Relaxed structures: Fm-3m Ag(111) on R-3m Sb2Te3(0001)

9 cells of Ag(111) on 4 of Sb2Te3(0001), with [01-1] along [1-210]; the film is strained by −1.1% and −1.1% in the plane and +1.0% along its normal. The learned potential PET-MAD placed the film on the substrate, for up to three pairs of terminations. DFT then relaxed up to 6 Å on each side of the interface, with the rest of the substrate held and the rest of the film rigid, and the same atoms of each slab alone.

The interface (Ag45Sb24Te36), relaxed in r2SCAN+rVV10:
105
Lattice="8.5641 0 0 -4.2821 7.4168 0 0 0 53.76" pbc="T T F"
Te 0.005 0 6.779
Te 4.287 0 6.779
Te -2.136 3.709 6.779
Te 2.146 3.709 6.779
Sb 2.145 1.239 8.47
Sb 6.427 1.239 8.47
Sb 0.004 4.948 8.47
Sb 4.286 4.948 8.47
Te 0.002 2.474 10.442
Te 4.284 2.474 10.442
Te -2.139 6.183 10.442
Te 2.143 6.183 10.442
Sb 0 0 12.409
Sb 4.282 0 12.409
Sb -2.141 3.708 12.409
Sb 2.141 3.708 12.409
Te 2.141 1.236 14.111
Te 6.423 1.236 14.111
Te 0 4.944 14.111
Te 4.282 4.944 14.111
Te 0 2.472 17.14
Te 4.282 2.472 17.14
Te -2.141 6.181 17.14
Te 2.141 6.181 17.14
Sb 0 0 18.841
Sb 4.282 0 18.841
Sb -2.141 3.708 18.841
Sb 2.141 3.708 18.841
Te 2.141 1.236 20.814
Te 6.423 1.236 20.814
Te 0 4.944 20.814
Te 4.282 4.944 20.814
Sb 0 2.472 22.788
Sb 4.282 2.472 22.788
Sb -2.141 6.181 22.788
Sb 2.141 6.181 22.788
Te 0 0 24.489
Te 4.282 0 24.489
Te -2.141 3.708 24.489
Te 2.141 3.708 24.489
Te 2.141 1.236 27.518
Te 6.423 1.236 27.518
Te 0 4.944 27.518
Te 4.282 4.944 27.518
Sb 0 2.472 29.22
Sb 4.282 2.472 29.22
Sb -2.141 6.181 29.22
Sb 2.141 6.181 29.22
Te -2.138 3.705 31.224
Te 2.145 3.708 31.225
Te 0.001 7.414 31.175
Te 4.283 7.411 31.226
Sb 2.155 1.223 33.127
Sb 6.425 1.219 33.133
Sb 0.011 4.944 33.123
Sb 4.297 4.935 33.258
Te -0.01 2.474 34.812
Te 4.264 2.473 34.985
Te -2.148 6.188 34.986
Te 2.131 6.176 34.982
Ag 2.767 2.444 37.546
Ag 1.348 4.903 37.543
Ag 4.209 4.91 37.54
Ag -0.079 7.386 37.531
Ag -0.076 2.441 37.593
Ag 5.649 2.443 37.56
Ag -1.5 4.899 37.553
Ag -2.942 7.395 37.551
Ag 2.787 7.396 37.555
Ag -0.071 0.782 39.916
Ag 2.782 0.79 39.903
Ag 5.636 0.786 39.908
Ag -1.503 3.264 39.918
Ag 1.363 3.265 39.914
Ag 4.209 3.264 39.921
Ag -2.93 5.731 39.919
Ag -0.07 5.734 39.905
Ag 2.788 5.729 39.921
Ag 1.384 1.596 42.268
Ag 4.239 1.596 42.268
Ag 7.094 1.596 42.268
Ag -0.043 4.068 42.268
Ag 2.812 4.068 42.268
Ag 5.666 4.068 42.268
Ag -1.47 6.54 42.268
Ag 1.384 6.54 42.268
Ag 4.239 6.54 42.268
Ag -0.038 2.418 44.64
Ag 2.816 2.418 44.64
Ag 5.671 2.418 44.64
Ag -1.466 4.891 44.64
Ag 1.389 4.891 44.64
Ag 4.244 4.891 44.64
Ag -2.893 7.363 44.64
Ag -0.038 7.363 44.64
Ag 2.816 7.363 44.64
Ag -0.041 0.772 47.024
Ag 2.814 0.772 47.024
Ag 5.669 0.772 47.024
Ag -1.468 3.244 47.024
Ag 1.387 3.244 47.024
Ag 4.241 3.244 47.024
Ag -2.896 5.716 47.024
Ag -0.041 5.716 47.024
Ag 2.814 5.716 47.024

The strained slab of Fm-3m Ag(111) alone (Ag45), relaxed in r2SCAN+rVV10:
45
Lattice="8.5641 0 0 -4.2821 7.4168 0 0 0 23.04" pbc="T T F"
Ag -0.079 2.428 6.761
Ag 2.776 2.43 6.763
Ag 5.63 2.429 6.764
Ag -1.505 4.902 6.762
Ag 1.349 4.901 6.77
Ag 4.204 4.9 6.765
Ag -2.933 7.373 6.764
Ag -0.078 7.374 6.765
Ag 2.777 7.373 6.762
Ag -0.076 0.785 9.15
Ag 2.778 0.786 9.153
Ag 5.633 0.784 9.154
Ag -1.503 3.256 9.151
Ag 1.351 3.259 9.152
Ag 4.207 3.256 9.153
Ag -2.931 5.729 9.153
Ag -0.077 5.73 9.155
Ag 2.78 5.731 9.152
Ag 1.349 1.611 11.522
Ag 4.204 1.611 11.522
Ag 7.059 1.611 11.522
Ag -0.078 4.083 11.522
Ag 2.776 4.083 11.522
Ag 5.631 4.083 11.522
Ag -1.506 6.556 11.522
Ag 1.349 6.556 11.522
Ag 4.204 6.556 11.522
Ag -0.074 2.434 13.894
Ag 2.781 2.434 13.894
Ag 5.636 2.434 13.894
Ag -1.501 4.906 13.894
Ag 1.354 4.906 13.894
Ag 4.208 4.906 13.894
Ag -2.928 7.379 13.894
Ag -0.074 7.379 13.894
Ag 2.781 7.379 13.894
Ag -0.076 0.787 16.279
Ag 2.779 0.787 16.279
Ag 5.633 0.787 16.279
Ag -1.503 3.26 16.279
Ag 1.351 3.26 16.279
Ag 4.206 3.26 16.279
Ag -2.931 5.732 16.279
Ag -0.076 5.732 16.279
Ag 2.779 5.732 16.279
